Relaxed structures from a DFT study of the gas-phase silylation GeCl4 + SiH2Cl2 → GeCl3SiHCl2 + HCl

They can include metastable forms and fragments. Learned potentials proposed many of the starting structures.

A free molecule (5 Cl, 1 Ge, 1 H and 1 Si atoms, singlet), relaxed in ωB97X-D3(BJ):
8
pbc="F F F"
Cl 0.813 2.238 1.158
Si -0.299 1.202 -0.188
H -1.726 1.533 -0.025
Cl 0.295 1.602 -2.087
Ge 0.126 -1.089 0.192
Cl -0.965 -2.31 -1.169
Cl 2.194 -1.52 -0.048
Cl -0.439 -1.655 2.166
